Relaxed point defects in Ta5N6 (P63/mcm)

Each is one defect in a periodic cell, named by the atoms that it adds and removes. Nearby atoms may have rearranged, and its site needn't be the most stable one. Unless it was free, the lattice is the bulk crystal's, which may come from another functional.

Ag in place of one Ta atom (AgN48Ta39), relaxed in r2SCAN:
88
Lattice="-10.3705 0 0 5.1852 -8.9811 0 0 0 10.4211" pbc="T T T"
Ta -2.733 -7.403 0
Ta 2.733 -7.403 0
Ag -5.185 -5.987 0
Ta 0 -6.041 0
Ta -5.185 -3.155 0
Ta 0 -2.994 0
Ta -7.732 -1.47 0
Ta -2.639 -1.47 0
N -1.78 -8.979 1.262
N 3.414 -8.967 1.258
N 0.892 -7.44 1.262
N -1.719 -6.031 1.258
N 0.802 -4.496 1.258
N -6.88 -2.964 1.258
N -1.702 -2.937 1.258
N -9.47 -1.548 1.258
N -4.297 -1.543 1.262
N -4.218 -7.521 1.366
N 3.373 -6.059 1.366
N -4.341 -4.383 1.366
Ta 1.676 -8.97 2.609
Ta -6.016 -7.531 2.62
Ta -0.847 -7.535 2.609
Ta -3.434 -5.935 2.62
Ta 1.712 -5.948 2.64
Ta -6.106 -4.497 2.62
Ta -0.92 -4.489 2.609
Ta -3.414 -2.999 2.64
Ta 1.755 -3.043 2.609
Ta -6.014 -1.457 2.609
Ta -0.835 -1.449 2.609
Ta -8.668 -0.034 2.64
N -4.297 -7.463 3.956
N 0.867 -7.458 3.96
N -1.709 -6.021 3.954
N 3.463 -6.019 3.956
N -4.352 -4.48 3.956
N 0.807 -4.483 3.955
N -6.894 -2.96 3.954
N -1.693 -2.948 3.955
N 0.887 -1.55 3.955
N -4.3 -1.512 3.96
N -6.938 -0.011 3.96
N -1.768 0 3.954
Ta -2.605 -7.477 5.211
Ta 2.605 -7.477 5.211
Ta -5.185 -5.987 5.211
Ta 0 -6.002 5.211
Ta -5.185 -3.008 5.211
Ta 0 -2.994 5.211
Ta -7.765 -1.49 5.211
Ta -2.605 -1.49 5.211
N -0.867 -7.458 6.461
N 4.297 -7.463 6.465
N -3.463 -6.019 6.465
N 1.709 -6.021 6.467
N -6.019 -4.48 6.465
N -0.807 -4.483 6.466
N -3.476 -2.96 6.467
N 1.693 -2.948 6.466
N -0.887 -1.55 6.466
N -6.071 -1.512 6.461
N -8.603 0 6.467
N -3.433 -0.011 6.461
Ta -1.676 -8.97 7.812
Ta -4.355 -7.531 7.801
Ta 0.847 -7.535 7.812
Ta -6.937 -5.935 7.801
Ta -1.712 -5.948 7.781
Ta -4.264 -4.497 7.801
Ta 0.92 -4.489 7.812
Ta -6.956 -2.999 7.781
Ta -1.755 -3.043 7.812
Ta -4.357 -1.457 7.812
Ta 0.835 -1.449 7.812
Ta -1.703 -0.034 7.781
N 4.218 -7.521 9.055
N -3.373 -6.059 9.055
N -6.029 -4.383 9.055
N -3.414 -8.967 9.163
N 1.78 -8.979 9.159
N -0.892 -7.44 9.159
N 1.719 -6.031 9.163
N -0.802 -4.496 9.163
N -3.49 -2.964 9.163
N -8.668 -2.937 9.163
N -6.074 -1.543 9.159
N -0.9 -1.548 9.163

Ag in place of one N atom (AgN47Ta40), relaxed in r2SCAN:
88
Lattice="-10.3705 0 0 5.1852 -8.9811 0 0 0 10.4211" pbc="T T T"
Ta 2.638 -7.468 0.021
Ta 0.009 -5.994 0.041
Ta -5.176 -2.987 0.041
Ta -2.547 -1.513 0.021
N -4.284 -7.443 1.244
N -9.47 -1.538 1.244
N 0.905 -7.446 1.275
N -6.872 -6.017 1.278
N -1.69 -6.034 1.267
N -4.351 -4.498 1.261
N 0.834 -4.483 1.261
N -1.687 -2.964 1.278
N -6.875 -2.947 1.267
N -4.28 -1.535 1.275
N -6.919 0 1.261
N -1.754 0 1.276
Ta -6.009 -7.518 2.6
Ta -0.822 -7.529 2.612
Ta -3.408 -5.943 2.587
Ta 1.769 -5.941 2.616
Ta -6.076 -4.49 2.603
Ta -0.89 -4.491 2.603
Ta -8.593 -3.038 2.587
Ta -3.416 -3.041 2.616
Ta -6.008 -1.452 2.612
Ta -0.824 -1.463 2.6
Ta -8.667 0 2.571
Ta -3.485 0 2.616
N 0.883 -7.454 3.949
N -4.271 -7.399 3.906
N -1.685 -6.046 3.938
N -4.34 -4.481 3.935
N 0.845 -4.5 3.935
N -6.871 -2.936 3.938
N -9.456 -1.582 3.906
N -4.302 -1.527 3.949
N -6.94 0 3.914
N -6.877 -6.015 3.959
N -1.692 -2.966 3.959
N -1.76 0 3.97
Ta 2.56 -7.444 5.205
Ta -0.029 -5.997 5.215
Ta -5.142 -5.924 5.203
Ta 0.043 -3.058 5.203
Ta -5.214 -2.984 5.215
Ta -2.625 -1.537 5.205
Ta -2.53 -7.554 5.294
Ta -7.715 -1.427 5.294
Ag -9.903 0 5.685
N -0.826 -7.442 6.499
N 4.242 -7.368 6.496
N -3.494 -6.021 6.506
N 1.711 -6.021 6.494
N -6.001 -4.489 6.498
N -0.816 -4.492 6.498
N -3.474 -2.96 6.494
N 1.691 -2.961 6.506
N -0.943 -1.613 6.496
N -6.011 -1.54 6.499
N -3.38 0 6.49
Ta -6.82 0 7.745
Ta 0.863 -7.528 7.84
Ta -1.735 -5.938 7.828
Ta 3.424 -5.934 7.846
Ta -4.257 -4.475 7.833
Ta 0.928 -4.506 7.833
Ta -6.92 -3.043 7.828
Ta -1.761 -3.047 7.846
Ta -4.322 -1.453 7.84
Ta -4.351 -7.456 7.918
Ta 0.835 -1.525 7.918
Ta -1.685 0 7.86
N -8.581 0 9.088
N 4.273 -7.481 9.176
N -0.87 -7.434 9.168
N -3.415 -5.966 9.194
N 1.718 -6.031 9.187
N -5.991 -4.478 9.182
N -0.806 -4.503 9.182
N -8.601 -3.016 9.194
N -3.467 -2.95 9.187
N -6.055 -1.547 9.168
N -0.912 -1.5 9.176
N -3.399 0 9.185
Ta -2.57 -7.52 10.385
Ta -5.158 -6.012 10.377
Ta 0.027 -2.969 10.377
Ta -7.755 -1.462 10.385
